Relaxed surfaces of InSe (P-3m1)

Miller indices refer to the conventional cell with roughly a = 4.0 Å, c = 8.7 Å. A slab's termination, or an adsorbate's site, needn't be the most stable one. Unless it was free, the lattice is the bulk crystal's, which may come from another functional.

A (0001) slab (4 In and 4 Se atoms), relaxed in r2SCAN:
8
Lattice="4.052 0 0 -2.026 3.5091 0 0 0 28.3244" pbc="T T F"
Se 2.026 1.17 7.228
In 0 0 8.482
In 0 0 11.278
Se 0 2.339 12.533
Se 2.026 1.17 15.791
In 0 0 17.047
In 0 0 19.843
Se 0 2.339 21.097
